Relaxed point defects in MgBe2N2 (P-3m1)

Each is one defect in a periodic cell, named by the atoms that it adds and removes. Nearby atoms may have rearranged, and its site needn't be the most stable one. Unless it was free, the lattice is the bulk crystal's, which may come from another functional.

One N vacancy (Be48Mg24N47, charge +3), relaxed in r2SCAN:
119
Lattice="0 0 10.1199 8.8176 5.0908 0 0 10.1817 0" pbc="T T T"
N 2.907 1.702 1.391
N 1.455 4.215 1.392
N 4.403 4.242 1.398
N 7.367 4.272 1.392
N 0 6.795 1.397
N 2.94 6.788 1.397
N 5.911 6.793 1.392
N 4.413 9.333 1.398
N 7.359 9.309 1.392
N 1.452 9.359 1.392
N 5.878 11.883 1.397
Be 2.947 3.401 1.88
Be 5.85 3.383 1.881
Be 4.382 5.924 1.88
Be 1.465 5.969 1.882
Be -0.001 8.474 1.88
Be 2.962 8.472 1.881
Be 5.866 8.493 1.88
Be 4.43 11.016 1.882
Be 7.346 11.061 1.881
Be 7.036 5.762 1.98
Be 8.815 8.848 1.98
Be 1.781 10.851 1.98
Be 2.978 1.758 3.218
Be 1.539 4.249 3.218
Be 4.422 4.253 3.193
Be 2.939 6.788 3.189
Be 5.836 6.848 3.217
Be 1.437 9.27 3.218
Be 4.393 9.343 3.192
Be 7.274 9.341 3.218
Be 5.877 11.882 3.189
Be 8.816 11.864 3.191
Be 7.377 14.362 3.218
Be 8.815 6.79 3.39
N 1.44 0.866 3.595
N 7.373 5.957 3.601
N 8.815 8.455 3.597
N 2.954 3.405 3.666
N 1.471 5.925 3.653
N 4.418 5.953 3.654
N 2.921 8.49 3.653
N 5.859 8.496 3.665
N 4.395 11.044 3.653
N 7.341 11.016 3.653
N 5.892 13.581 3.653
N 8.815 13.557 3.665
Mg 1.508 2.571 5.113
Mg 4.425 2.554 5.079
Mg 2.952 5.104 5.079
Mg 5.864 5.085 5.077
Mg 1.471 7.62 5.079
Mg 4.389 7.644 5.079
Mg 7.306 7.662 5.112
Mg 2.95 10.175 5.078
Mg 5.862 10.195 5.079
Mg 8.815 10.198 5.078
Mg 7.343 12.711 5.079
Mg 8.816 15.228 5.112
N 8.817 6.79 6.446
N 2.935 1.696 6.457
N 1.464 4.243 6.458
N 4.409 4.245 6.454
N 7.346 4.248 6.458
N 2.938 6.79 6.454
N 5.88 6.787 6.457
N 1.469 9.339 6.457
N 4.407 9.336 6.454
N 7.35 9.334 6.458
N 5.878 11.881 6.454
N 8.817 11.88 6.454
Be 1.463 0.853 6.933
Be 2.948 3.402 6.938
Be 5.873 3.394 6.934
Be 1.468 5.945 6.935
Be 4.403 5.939 6.935
Be 7.35 5.944 6.933
Be 2.941 8.484 6.934
Be 5.865 8.493 6.938
Be 8.815 8.481 6.933
Be 4.411 11.031 6.935
Be 7.346 11.036 6.935
Be 8.816 13.565 6.938
Be 4.411 4.247 8.224
Be 1.477 4.262 8.219
Be 2.938 6.79 8.223
Be 5.857 6.789 8.218
Be 1.479 9.318 8.219
Be 4.404 9.337 8.224
Be 7.337 9.353 8.219
Be 2.958 11.88 8.219
Be 5.877 11.881 8.223
Be 8.816 11.876 8.224
Be 7.336 14.409 8.219
Be 8.816 6.789 8.256
N 1.457 0.856 8.743
N 2.95 3.403 8.706
N 5.879 3.396 8.71
N 1.469 5.938 8.711
N 4.408 5.944 8.71
N 7.356 5.947 8.742
N 2.934 8.486 8.71
N 5.863 8.494 8.706
N 8.815 8.474 8.743
N 4.405 11.035 8.71
N 7.344 11.029 8.71
N 8.816 13.562 8.706
Mg 1.568 2.605 10.026
Mg 7.246 7.697 10.026
Mg 8.816 15.158 10.026
Mg 2.951 5.111 10.095
Mg 5.865 5.085 10.064
Mg 1.479 7.617 10.094
Mg 4.385 7.64 10.094
Mg 2.951 10.175 10.064
Mg 5.864 10.203 10.094
Mg 8.816 10.198 10.064
Mg 4.431 12.731 10.095
Mg 7.336 12.709 10.094

One N vacancy (Be48Mg24N47, charge -1), loosely relaxed in r2SCAN:
119
Lattice="0 0 10.1199 8.8176 5.0908 0 0 10.1817 0" pbc="T T T"
Mg 5.919 5.118 0.012
Mg 8.814 10.133 0.011
Mg 2.898 10.205 0.013
N 2.901 1.704 1.417
N 1.459 4.207 1.414
N 4.411 4.246 1.397
N 7.374 4.273 1.414
N -0.001 6.785 1.398
N 2.935 6.792 1.395
N 5.91 6.799 1.414
N 4.403 9.338 1.4
N 7.356 9.3 1.413
N 1.443 9.368 1.417
N 5.878 11.877 1.395
Be 0.004 3.243 1.908
Be 2.912 3.379 1.88
Be 5.882 3.412 1.882
Be 1.459 5.929 1.882
Be 4.423 5.938 1.883
Be 7.466 6.006 1.929
Be 0 8.515 1.88
Be 2.935 8.5 1.883
Be 5.9 8.474 1.878
Be 4.397 11.029 1.882
Be 7.358 11.019 1.883
Be 1.378 0.904 1.962
Be 1.446 4.231 3.189
Be 4.398 4.238 3.176
Be 7.348 4.264 3.191
Be 0 6.798 3.175
Be 2.937 6.789 3.171
Be 5.894 6.779 3.188
Be 1.471 9.347 3.199
Be 4.417 9.33 3.176
Be 7.371 9.321 3.188
Be 2.93 11.871 3.197
Be 5.88 11.88 3.171
Be 0.011 1.692 3.304
N 2.939 3.394 3.662
N 5.873 3.394 3.652
N 1.467 5.945 3.652
N 4.403 5.937 3.651
N 7.323 5.926 3.73
N 0 8.486 3.662
N 2.943 8.483 3.654
N 5.877 8.485 3.659
N 8.816 8.51 3.732
N 1.503 11.011 3.746
N 4.414 11.029 3.654
N 7.348 11.037 3.652
Mg 2.933 5.088 5.049
Mg 5.884 10.18 5.049
Mg 0 0.001 5.081
Mg 1.465 2.549 5.081
Mg 4.405 2.547 5.053
Mg 5.87 5.088 5.066
Mg 1.469 7.641 5.053
Mg 4.413 7.637 5.05
Mg 7.352 7.639 5.075
Mg 2.948 10.177 5.072
Mg 8.816 10.185 5.063
Mg 7.347 12.733 5.05
N 2.957 1.709 6.447
N 1.488 4.259 6.443
N 5.858 6.8 6.442
N 7.327 9.349 6.443
N 7.345 14.402 6.445
N -0.001 1.697 6.46
N 4.412 4.247 6.458
N 2.939 6.79 6.453
N 1.47 9.312 6.45
N 4.402 9.339 6.458
N 5.876 11.882 6.453
N 8.817 11.872 6.456
Be 2.946 3.401 6.934
Be 1.474 5.945 6.93
Be 4.4 5.943 6.929
Be 7.336 5.935 6.924
Be 2.939 8.479 6.933
Be 5.869 8.491 6.933
Be 8.816 8.5 6.919
Be 1.477 11.026 6.928
Be 4.413 11.035 6.931
Be 7.34 11.037 6.93
Be 5.875 13.57 6.931
Be 8.815 13.566 6.935
Be 4.412 4.247 8.244
Be 7.329 4.243 8.217
Be 1.46 4.26 8.214
Be 2.937 6.789 8.245
Be 5.867 6.776 8.213
Be 1.483 9.332 8.22
Be 4.403 9.338 8.245
Be 7.353 9.352 8.212
Be 2.946 11.868 8.218
Be 5.875 11.88 8.246
Be 8.816 11.873 8.244
Be 8.812 6.792 8.269
N 7.29 5.909 8.628
N 8.815 8.551 8.624
N 1.518 11.002 8.641
N 2.935 3.395 8.71
N 5.871 3.389 8.717
N 1.47 5.948 8.716
N 4.399 5.94 8.716
N 2.941 8.48 8.718
N 5.875 8.486 8.708
N 4.412 11.031 8.718
N 7.341 11.039 8.715
N 8.814 13.577 8.71
Mg 7.385 7.614 10.047
Mg 1.419 2.52 10.052
Mg 4.398 2.552 10.117
Mg 2.938 5.082 10.114
Mg 8.813 5.149 10.058
Mg 1.459 7.644 10.117
Mg 4.415 7.641 10.117
Mg 5.878 10.175 10.115
Mg 7.354 12.734 10.117

One N vacancy (Be48Mg24N47, charge -3), loosely relaxed in r2SCAN:
119
Lattice="0 0 10.1199 8.8176 5.0908 0 0 10.1817 0" pbc="T T T"
Mg 4.436 2.568 0.022
Mg 2.946 5.112 -0.001
Mg 5.907 5.135 0.039
Mg 1.441 7.648 0.022
Mg 4.38 7.657 0.023
Mg 2.908 10.226 0.039
Mg 5.872 10.201 -0.001
Mg 7.375 12.739 0.021
Mg 8.816 5.247 0.082
Mg 8.815 10.031 0.151
N 1.601 4.301 1.355
N 4.444 4.267 1.408
N 7.344 4.253 1.426
N -0.001 6.793 1.401
N 2.918 6.824 1.405
N 5.744 6.807 1.435
Be 8.815 7.111 1.422
N 1.472 9.347 1.425
N 4.374 9.358 1.408
N 7.215 9.388 1.358
N 3.074 11.897 1.432
N 5.9 11.915 1.406
Be 1.537 0.968 1.926
Be 2.965 3.415 1.867
Be 5.893 3.42 1.89
Be 1.493 5.923 1.884
Be 4.369 5.96 1.887
Be 7.28 6.052 1.926
Be 2.924 8.511 1.89
Be 5.85 8.505 1.87
Be 4.448 11.05 1.887
Be 7.322 11.017 1.883
Be 8.816 13.618 1.894
Be 1.321 4.085 3.025
Be 7.49 9.183 3.032
Be -0.001 1.676 3.245
Be 4.401 4.245 3.181
Be 7.339 4.293 3.195
Be 0 6.799 3.163
Be 2.909 6.804 3.184
Be 5.823 6.797 3.203
Be 4.416 9.336 3.181
Be 1.477 9.385 3.194
Be 2.994 11.889 3.203
Be 5.907 11.895 3.183
N 2.949 3.38 3.658
N 5.87 3.399 3.674
N 4.362 5.935 3.678
N 1.45 5.969 3.656
N 2.944 8.49 3.673
N 5.863 8.471 3.66
N 4.451 11.026 3.68
N 7.365 11.059 3.654
N 8.816 13.605 3.669
N 7.272 5.912 3.766
N 8.815 8.462 3.791
N 1.542 11.004 3.765
Mg 2.888 5.076 4.997
Mg 1.456 7.651 5.046
Mg 5.928 10.168 4.999
Mg 8.816 10.172 5.011
Mg 7.36 12.742 5.047
Mg -0.001 0.016 5.076
Mg 1.467 2.547 5.052
Mg 4.418 2.553 5.058
Mg 5.858 5.096 5.076
Mg 4.396 7.641 5.059
Mg 7.348 7.638 5.052
Mg 2.955 10.188 5.074
N 1.49 4.266 6.445
N 7.326 9.356 6.446
N 0 1.701 6.47
N 2.964 1.715 6.456
N 4.416 4.257 6.464
N 2.932 6.803 6.458
N 5.853 6.807 6.456
N 1.467 9.326 6.464
N 4.4 9.348 6.461
N 5.884 11.896 6.457
N 8.817 11.884 6.457
N 7.351 14.417 6.464
Be 1.47 0.858 6.942
Be -0.001 3.414 6.921
Be 2.946 3.414 6.933
Be 5.891 3.406 6.945
Be 4.385 5.95 6.928
Be 7.346 5.949 6.942
Be 1.467 5.955 6.926
Be 2.924 8.496 6.944
Be 5.869 8.506 6.934
Be 4.43 11.04 6.929
Be 7.347 11.045 6.925
Be 8.817 13.572 6.953
Be 1.45 4.28 8.221
Be 4.417 4.256 8.248
Be 2.924 6.801 8.245
Be 5.858 6.789 8.218
Be 4.398 9.347 8.247
Be 7.366 9.371 8.221
Be 2.957 11.88 8.219
Be 5.891 11.892 8.245
Be 0 1.732 8.282
Be 7.356 4.265 8.255
Be -0.001 6.769 8.267
Be 1.46 9.355 8.256
N 8.816 8.554 8.627
N 2.956 3.409 8.702
N 5.88 3.405 8.725
N 7.303 5.94 8.656
N 1.473 5.959 8.708
N 4.394 5.953 8.716
N 2.935 8.496 8.726
N 5.858 8.499 8.703
N 1.511 11.029 8.657
N 4.42 11.044 8.717
N 7.34 11.05 8.708
N 8.816 13.585 8.724
Mg 1.542 2.584 10.077
Mg 7.275 7.673 10.076

One N vacancy (Be48Mg24N47, charge -2, atomic moments summing to 0.7 μB), loosely relaxed in r2SCAN:
119
Lattice="0 0 10.1199 8.8176 5.0908 0 0 10.1817 0" pbc="T T T"
Mg 0.015 5.056 0.03
Mg 2.961 5.106 0.017
Mg 5.919 5.099 0.029
Mg 1.476 7.637 0.003
Mg 4.425 7.659 0.014
Mg 5.872 10.161 0.014
Mg 4.423 12.729 0.001
Mg 7.35 12.709 0.016
Mg 7.477 7.565 0.053
Mg 2.811 10.26 0.125
N 3.016 1.782 1.361
N 1.509 4.3 1.422
N 4.435 4.269 1.404
N 2.966 6.793 1.402
N 5.913 6.788 1.426
N 1.432 9.246 1.362
N 4.41 9.336 1.399
N 7.37 9.308 1.426
N 5.897 11.859 1.401
N 8.813 11.852 1.404
N 7.32 14.368 1.423
Be 0.507 1.408 1.502
Be 2.953 3.4 1.87
Be 4.436 5.944 1.889
Be 1.484 5.958 1.884
Be 0.002 8.48 1.868
Be 2.91 8.49 1.88
Be 5.906 8.472 1.889
Be 7.362 11.012 1.889
Be 4.398 11.059 1.879
Be 5.874 13.562 1.886
Be 0.072 3.379 1.968
Be 7.396 5.895 1.97
Be 2.775 1.649 3.067
Be 1.43 9.509 3.07
Be 4.4 4.243 3.18
Be 1.495 4.275 3.202
Be -0.001 6.802 3.178
Be 2.953 6.811 3.177
Be 5.896 6.779 3.207
Be 4.408 9.338 3.165
Be 7.37 9.327 3.206
Be 5.872 11.861 3.177
Be 7.335 14.395 3.203
Be 8.797 6.801 3.299
N 2.951 8.499 3.646
N 4.408 11.016 3.648
N 2.93 3.416 3.658
N 4.405 5.944 3.667
N 1.477 5.973 3.667
N 5.887 8.483 3.67
N 7.347 11.035 3.666
N 5.857 13.557 3.667
N 8.797 13.58 3.657
N 1.45 0.865 3.8
N 0 3.457 3.753
N 7.294 5.913 3.756
Mg 4.413 7.65 5.05
Mg 1.474 7.684 5.007
Mg 2.927 10.193 5.026
Mg 4.374 12.705 5.006
Mg 1.477 2.546 5.065
Mg 0.009 5.108 5.071
Mg 2.942 5.102 5.056
Mg 5.87 5.08 5.072
Mg 7.348 7.641 5.09
Mg 0.008 10.181 5.065
Mg 5.875 10.176 5.05
Mg 7.345 12.724 5.056
N 1.477 9.307 6.447
N 2.97 11.892 6.447
N 4.421 4.248 6.46
N 1.489 4.257 6.458
N 0.006 6.78 6.459
N 2.952 6.791 6.456
N 5.872 6.798 6.466
N 8.815 6.793 6.47
N 4.411 9.337 6.457
N 7.341 9.34 6.466
N 5.887 11.873 6.455
N 7.348 14.406 6.457
Be 0.005 3.399 6.942
Be 2.959 3.398 6.935
Be 4.419 5.949 6.942
Be 7.349 5.939 6.941
Be 1.484 5.958 6.927
Be 0.01 8.471 6.933
Be 2.949 8.481 6.926
Be 1.489 11.024 6.913
Be 4.422 11.03 6.926
Be 7.349 11.02 6.942
Be 5.872 13.559 6.926
Be 5.871 8.493 6.953
Be 4.42 4.248 8.245
Be 1.479 4.267 8.219
Be 0.004 6.778 8.245
Be 2.952 6.797 8.245
Be 1.509 9.333 8.212
Be 2.964 11.851 8.212
Be 5.881 11.868 8.245
Be 7.335 14.409 8.217
Be 0.027 1.686 8.251
Be 5.893 6.791 8.252
Be 4.392 9.347 8.263
Be 7.358 9.324 8.253
N 1.523 11.003 8.615
N 0.019 3.425 8.675
N 2.954 3.407 8.703
N 1.482 5.949 8.718
N 4.417 5.942 8.725
N 7.331 5.914 8.674
N 0 8.466 8.698
N 2.949 8.478 8.711
N 5.887 8.484 8.726
N 4.423 11.029 8.712
N 7.353 11.026 8.725
N 5.88 13.566 8.715
Mg 1.52 2.566 10.038
Mg 0.005 10.122 10.024

One N vacancy (Be48Mg24N47, charge +2, atomic moments summing to 0.4 μB), loosely relaxed in r2SCAN:
119
Lattice="0 0 10.1199 8.8176 5.0908 0 0 10.1817 0" pbc="T T T"
N 2.921 1.7 1.398
N 1.461 4.228 1.398
N 4.404 4.242 1.399
N 7.357 4.259 1.398
N -0.001 6.794 1.399
N 2.938 6.791 1.399
N 5.895 6.791 1.398
N 1.459 9.349 1.397
N 4.411 9.333 1.399
N 7.354 9.319 1.397
N 5.878 11.88 1.399
Be 2.945 3.4 1.88
Be 5.858 3.388 1.88
Be 7.13 5.816 1.949
Be 4.391 5.929 1.88
Be 1.466 5.962 1.88
Be 2.955 8.478 1.88
Be 5.868 8.492 1.879
Be 8.816 8.737 1.95
Be 1.685 10.906 1.95
Be 4.424 11.021 1.88
Be 7.348 11.052 1.88
Be 8.816 13.568 1.88
Be 2.97 1.738 3.206
Be 4.416 4.249 3.19
Be 1.518 4.252 3.206
Be 2.938 6.789 3.187
Be 5.845 6.829 3.206
Be 1.45 9.287 3.206
Be 4.398 9.34 3.189
Be 7.296 9.343 3.206
Be 5.877 11.881 3.187
Be 8.816 11.87 3.189
Be 7.365 14.379 3.206
Be 8.816 6.79 3.31
N 1.449 0.86 3.612
N 7.364 5.951 3.614
N 8.815 8.465 3.613
N 2.947 3.401 3.664
N 5.885 3.398 3.656
N 1.469 5.931 3.656
N 4.414 5.948 3.656
N 2.927 8.489 3.656
N 5.866 8.492 3.663
N 4.399 11.039 3.656
N 7.343 11.022 3.656
N 8.815 13.565 3.664
Mg 1.492 2.561 5.093
Mg 2.947 5.102 5.074
Mg 5.866 5.086 5.073
Mg 1.471 7.626 5.074
Mg 4.395 7.642 5.074
Mg 7.323 7.652 5.092
Mg 2.949 10.177 5.073
Mg 5.868 10.193 5.074
Mg 8.816 10.196 5.073
Mg 4.419 12.732 5.074
Mg 7.343 12.717 5.074
Mg 8.816 15.247 5.093
N 2.935 1.697 6.456
N 1.465 4.243 6.456
N 4.408 4.245 6.456
N 7.347 4.248 6.456
N 2.938 6.79 6.457
N 5.881 6.788 6.456
N 8.817 6.79 6.45
N 1.469 9.339 6.456
N 4.407 9.336 6.456
N 7.35 9.333 6.456
N 5.877 11.881 6.457
N 8.816 11.88 6.456
Be 1.465 0.852 6.934
Be 2.943 3.399 6.935
Be 5.875 3.395 6.936
Be 1.468 5.943 6.936
Be 4.405 5.94 6.936
Be 7.349 5.943 6.934
Be 2.939 8.485 6.936
Be 5.871 8.49 6.936
Be 8.816 8.483 6.934
Be 4.409 11.031 6.936
Be 7.346 11.034 6.936
Be 8.816 13.571 6.936
Be 4.41 4.246 8.229
Be 1.474 4.253 8.227
Be 2.938 6.79 8.23
Be 5.866 6.791 8.227
Be 1.472 9.326 8.227
Be 4.405 9.337 8.229
Be 7.34 9.344 8.227
Be 2.948 11.881 8.227
Be 5.877 11.881 8.23
Be 8.816 11.878 8.229
Be 7.342 14.417 8.227
Be 8.816 6.79 8.25
N 1.462 0.853 8.731
N 2.945 3.4 8.71
N 5.879 3.396 8.713
N 1.469 5.939 8.713
N 4.408 5.944 8.713
N 7.351 5.944 8.732
N 2.934 8.486 8.712
N 5.868 8.491 8.71
N 8.815 8.481 8.732
N 4.405 11.034 8.713
N 7.344 11.03 8.712
N 8.815 13.568 8.71
Mg 1.537 2.587 10.057
Mg 2.946 5.104 10.101
Mg 5.864 5.085 10.08
Mg 1.473 7.626 10.101
Mg 4.393 7.64 10.101
Mg 7.277 7.679 10.057
Mg 2.95 10.176 10.08
Mg 5.868 10.195 10.101
Mg 8.816 10.198 10.08
Mg 4.42 12.731 10.101
Mg 7.341 12.716 10.101
Mg 8.816 15.194 10.057
